Relaxed structures from a DFT study of Rh(CH3)Cl2 adsorbed on Rh(111)

They can include metastable forms and reference structures, such as a clean host or a free molecule. Learned potentials proposed many of the starting structures, and made any amorphous part.

A slab (CCl2H3Rh65), relaxed in rev-vdW-DF2 with the first 32 atoms held:
71
Lattice="10.7803 0 0 -5.3901 9.336 0 0 0 25" pbc="T T F"
Rh 0 1.556 6
Rh 2.695 1.556 6
Rh 5.39 1.556 6
Rh 8.085 1.556 6
Rh -1.347 3.89 6
Rh 1.347 3.89 6
Rh 4.043 3.89 6
Rh 6.738 3.89 6
Rh -2.695 6.224 6
Rh 0 6.224 6
Rh 2.695 6.224 6
Rh 5.39 6.224 6
Rh -4.043 8.558 6
Rh -1.348 8.558 6
Rh 1.348 8.558 6
Rh 4.043 8.558 6
Rh 1.347 0.778 8.2
Rh 4.043 0.778 8.2
Rh 6.738 0.778 8.2
Rh 9.433 0.778 8.2
Rh 0 3.112 8.2
Rh 2.695 3.112 8.2
Rh 5.39 3.112 8.2
Rh 8.085 3.112 8.2
Rh -1.347 5.446 8.2
Rh 1.347 5.446 8.2
Rh 4.043 5.446 8.2
Rh 6.738 5.446 8.2
Rh -2.695 7.78 8.2
Rh 0 7.78 8.2
Rh 2.695 7.78 8.2
Rh 5.39 7.78 8.2
Rh 2.687 0.005 10.367
Rh 5.387 0.005 10.368
Rh 8.081 0.004 10.364
Rh 10.774 0.003 10.366
Rh 1.338 2.338 10.361
Rh 4.041 2.331 10.366
Rh 6.74 2.338 10.359
Rh 9.43 2.318 10.42
Rh -2.697 4.675 10.363
Rh -0.007 4.678 10.361
Rh 2.688 4.682 10.357
Rh 5.388 4.682 10.357
Rh -4.046 7.029 10.392
Rh -1.352 7.013 10.363
Rh 1.345 7.029 10.396
Rh 4.039 7.017 10.37
Rh 2.715 1.593 12.519
Rh 5.356 1.594 12.521
Rh -1.354 3.927 12.542
Rh 1.345 3.917 12.521
Rh 4.036 3.907 12.523
Rh 6.729 3.918 12.523
Rh -2.694 6.225 12.53
Rh -0.01 6.224 12.532
Rh 2.697 6.213 12.527
Rh 5.381 6.213 12.528
Rh 4.036 8.527 12.545
Rh -1.357 8.559 12.526
Rh -0.008 1.601 12.576
Rh 8.072 1.603 12.569
Rh -4.034 8.535 12.578
Rh 1.323 8.538 12.573
Cl 0.946 0.438 14.653
Cl 7.068 0.415 14.665
Rh 9.401 0.402 14.713
H 3.105 7.797 16.238
H 4.913 7.802 16.241
C 4.007 8.419 16.278
H 4.003 9.063 17.175

A slab (CCl2H3Rh65), relaxed in rev-vdW-DF2 with the first 32 atoms held:
71
Lattice="10.7803 0 0 -5.3901 9.336 0 0 0 25" pbc="T T F"
Rh 0 1.556 6
Rh 2.695 1.556 6
Rh 5.39 1.556 6
Rh 8.085 1.556 6
Rh -1.347 3.89 6
Rh 1.347 3.89 6
Rh 4.043 3.89 6
Rh 6.738 3.89 6
Rh -2.695 6.224 6
Rh 0 6.224 6
Rh 2.695 6.224 6
Rh 5.39 6.224 6
Rh -4.043 8.558 6
Rh -1.348 8.558 6
Rh 1.348 8.558 6
Rh 4.043 8.558 6
Rh 1.347 0.778 8.2
Rh 4.043 0.778 8.2
Rh 6.738 0.778 8.2
Rh 9.433 0.778 8.2
Rh 0 3.112 8.2
Rh 2.695 3.112 8.2
Rh 5.39 3.112 8.2
Rh 8.085 3.112 8.2
Rh -1.347 5.446 8.2
Rh 1.347 5.446 8.2
Rh 4.043 5.446 8.2
Rh 6.738 5.446 8.2
Rh -2.695 7.78 8.2
Rh 0 7.78 8.2
Rh 2.695 7.78 8.2
Rh 5.39 7.78 8.2
Rh 5.402 0.011 10.419
Rh 8.079 0.004 10.366
Rh 1.334 2.329 10.357
Rh 4.04 2.33 10.359
Rh 6.732 2.336 10.364
Rh 9.418 2.329 10.371
Rh -0.016 4.667 10.357
Rh 2.697 4.671 10.367
Rh 5.384 4.668 10.368
Rh 8.06 4.657 10.396
Rh -1.36 7.003 10.361
Rh 1.339 7.008 10.361
Rh 4.034 7.006 10.367
Rh 6.726 7 10.363
Rh -2.703 9.334 10.363
Rh 5.366 9.325 10.392
Rh 2.666 1.55 12.523
Rh 0.005 1.569 12.529
Rh 8.109 1.577 12.547
Rh -1.338 3.894 12.527
Rh 1.329 3.888 12.523
Rh 3.992 3.9 12.521
Rh -2.7 6.232 12.532
Rh -0.025 6.213 12.522
Rh 2.673 6.189 12.519
Rh 5.384 6.231 12.526
Rh -1.384 8.545 12.541
Rh -4.043 8.556 12.53
Rh 5.342 1.542 12.568
Rh 6.743 3.92 12.572
Rh 1.303 8.543 12.575
Rh 4.066 8.562 12.579
Rh 7.037 0.987 14.708
Cl 5.861 3.004 14.661
Cl 2.788 8.294 14.652
H 9.097 1.137 16.332
C 8.108 1.612 16.336
H 8.197 2.706 16.326
H 7.509 1.272 17.199

A slab (CCl2H3Rh65), relaxed in rev-vdW-DF2 with the first 32 atoms held:
71
Lattice="10.7803 0 0 -5.3901 9.336 0 0 0 25" pbc="T T F"
Rh 0 1.556 6
Rh 2.695 1.556 6
Rh 5.39 1.556 6
Rh 8.085 1.556 6
Rh -1.347 3.89 6
Rh 1.347 3.89 6
Rh 4.043 3.89 6
Rh 6.738 3.89 6
Rh -2.695 6.224 6
Rh 0 6.224 6
Rh 2.695 6.224 6
Rh 5.39 6.224 6
Rh -4.043 8.558 6
Rh -1.348 8.558 6
Rh 1.348 8.558 6
Rh 4.043 8.558 6
Rh 1.347 0.778 8.2
Rh 4.043 0.778 8.2
Rh 6.738 0.778 8.2
Rh 9.433 0.778 8.2
Rh 0 3.112 8.2
Rh 2.695 3.112 8.2
Rh 5.39 3.112 8.2
Rh 8.085 3.112 8.2
Rh -1.347 5.446 8.2
Rh 1.347 5.446 8.2
Rh 4.043 5.446 8.2
Rh 6.738 5.446 8.2
Rh -2.695 7.78 8.2
Rh 0 7.78 8.2
Rh 2.695 7.78 8.2
Rh 5.39 7.78 8.2
Rh 5.387 0.004 10.367
Rh 8.066 0.011 10.42
Rh 1.352 2.328 10.357
Rh 4.05 2.33 10.37
Rh 6.732 2.335 10.368
Rh 9.426 2.332 10.36
Rh -0.009 4.673 10.37
Rh 2.702 4.667 10.357
Rh 5.407 4.658 10.391
Rh 8.081 4.668 10.368
Rh -4.042 7.002 10.361
Rh -1.35 7.006 10.368
Rh 1.346 7.008 10.36
Rh 4.043 7.004 10.362
Rh -2.678 9.326 10.391
Rh 5.389 9.335 10.362
Rh 0.016 1.551 12.521
Rh 2.674 1.575 12.53
Rh 5.353 1.577 12.548
Rh -1.313 3.901 12.52
Rh 1.351 3.888 12.524
Rh 4.016 3.899 12.53
Rh -2.704 6.229 12.527
Rh 0.008 6.189 12.52
Rh 2.708 6.212 12.521
Rh 5.385 6.237 12.532
Rh 4.065 8.545 12.542
Rh -4.056 8.556 12.532
Rh 8.123 1.536 12.574
Rh 6.709 3.922 12.576
Rh 1.384 8.535 12.574
Rh -1.39 8.567 12.576
Cl 7.6 2.965 14.644
Cl -0.117 8.269 14.644
Rh 6.397 0.972 14.71
H 4.354 1.106 16.359
C 5.345 1.577 16.357
H 5.261 2.671 16.363
H 5.952 1.222 17.209

A slab (CCl2H3Rh65), relaxed in rev-vdW-DF2 with the first 32 atoms held:
71
Lattice="10.7803 0 0 -5.3901 9.336 0 0 0 25" pbc="T T F"
Rh 0 1.556 6
Rh 2.695 1.556 6
Rh 5.39 1.556 6
Rh 8.085 1.556 6
Rh -1.347 3.89 6
Rh 1.347 3.89 6
Rh 4.043 3.89 6
Rh 6.738 3.89 6
Rh -2.695 6.224 6
Rh 0 6.224 6
Rh 2.695 6.224 6
Rh 5.39 6.224 6
Rh -4.043 8.558 6
Rh -1.348 8.558 6
Rh 1.348 8.558 6
Rh 4.043 8.558 6
Rh 1.347 0.778 8.2
Rh 4.043 0.778 8.2
Rh 6.738 0.778 8.2
Rh 9.433 0.778 8.2
Rh 0 3.112 8.2
Rh 2.695 3.112 8.2
Rh 5.39 3.112 8.2
Rh 8.085 3.112 8.2
Rh -1.347 5.446 8.2
Rh 1.347 5.446 8.2
Rh 4.043 5.446 8.2
Rh 6.738 5.446 8.2
Rh -2.695 7.78 8.2
Rh 0 7.78 8.2
Rh 2.695 7.78 8.2
Rh 5.39 7.78 8.2
Rh 0 0.012 10.376
Rh 2.694 0.009 10.373
Rh 5.386 0.002 10.362
Rh 8.083 0.005 10.36
Rh -1.338 2.337 10.383
Rh 1.357 2.328 10.384
Rh 4.034 2.33 10.373
Rh 6.734 2.334 10.366
Rh -2.678 4.658 10.378
Rh 0.002 4.657 10.383
Rh 2.685 4.662 10.376
Rh 5.386 4.667 10.358
Rh -4.044 7.006 10.358
Rh -1.349 7.005 10.366
Rh 1.342 7.001 10.36
Rh 4.038 7.005 10.36
Rh 8.062 1.543 12.526
Rh 5.407 1.564 12.528
Rh 4.056 3.912 12.525
Rh 6.716 3.9 12.523
Rh -2.715 6.238 12.523
Rh -0.001 6.25 12.526
Rh 2.695 6.234 12.529
Rh 5.382 6.228 12.525
Rh -4.055 8.535 12.525
Rh -1.346 8.539 12.528
Rh 1.346 8.559 12.527
Rh 4.034 8.552 12.529
Rh -0.049 1.514 12.565
Rh 2.7 1.553 12.592
Rh -1.372 3.904 12.578
Rh 1.359 3.952 12.566
Rh 1.068 2.492 14.682
Cl 3.101 1.315 14.899
Cl -0.948 3.655 14.852
C 0.999 2.525 16.746
H 0.997 1.467 17.044
H 1.93 3.021 17.053
H 0.12 3.051 17.13

A slab (CCl2H3Rh65), relaxed in rev-vdW-DF2 with the first 32 atoms held:
71
Lattice="10.7803 0 0 -5.3901 9.336 0 0 0 25" pbc="T T F"
Rh 0 1.556 6
Rh 2.695 1.556 6
Rh 5.39 1.556 6
Rh 8.085 1.556 6
Rh -1.347 3.89 6
Rh 1.347 3.89 6
Rh 4.043 3.89 6
Rh 6.738 3.89 6
Rh -2.695 6.224 6
Rh 0 6.224 6
Rh 2.695 6.224 6
Rh 5.39 6.224 6
Rh -4.043 8.558 6
Rh -1.348 8.558 6
Rh 1.348 8.558 6
Rh 4.043 8.558 6
Rh 1.347 0.778 8.2
Rh 4.043 0.778 8.2
Rh 6.738 0.778 8.2
Rh 9.433 0.778 8.2
Rh 0 3.112 8.2
Rh 2.695 3.112 8.2
Rh 5.39 3.112 8.2
Rh 8.085 3.112 8.2
Rh -1.347 5.446 8.2
Rh 1.347 5.446 8.2
Rh 4.043 5.446 8.2
Rh 6.738 5.446 8.2
Rh -2.695 7.78 8.2
Rh 0 7.78 8.2
Rh 2.695 7.78 8.2
Rh 5.39 7.78 8.2
Rh 5.381 0.003 10.364
Rh 8.075 0.004 10.359
Rh 10.775 0.003 10.36
Rh 1.34 2.339 10.361
Rh 4.038 2.337 10.362
Rh 6.729 2.344 10.376
Rh 9.423 2.346 10.372
Rh -0.019 4.67 10.382
Rh 2.689 4.668 10.365
Rh 5.389 4.665 10.374
Rh 8.066 4.663 10.383
Rh -1.359 6.991 10.386
Rh 1.323 6.993 10.377
Rh 4.037 7.001 10.358
Rh 6.738 6.995 10.371
Rh -2.699 9.335 10.361
Rh -0.006 1.548 12.531
Rh 5.374 1.542 12.525
Rh 8.086 1.534 12.526
Rh 2.684 1.557 12.528
Rh 1.356 3.876 12.528
Rh 4.012 3.896 12.528
Rh 2.698 6.235 12.523
Rh 5.359 6.252 12.526
Rh -4.062 8.573 12.528
Rh -1.366 8.586 12.529
Rh 1.349 8.568 12.522
Rh 4.031 8.563 12.523
Rh -1.311 3.849 12.565
Rh 6.721 3.89 12.596
Rh 0.008 6.236 12.578
Rh -2.728 6.286 12.564
Rh -2.42 4.834 14.68
Cl 6.302 3.705 14.9
Cl -0.403 5.998 14.857
C -2.35 4.85 16.745
H 8.391 3.79 17.035
H -1.449 5.338 17.129
H 7.521 5.381 17.06
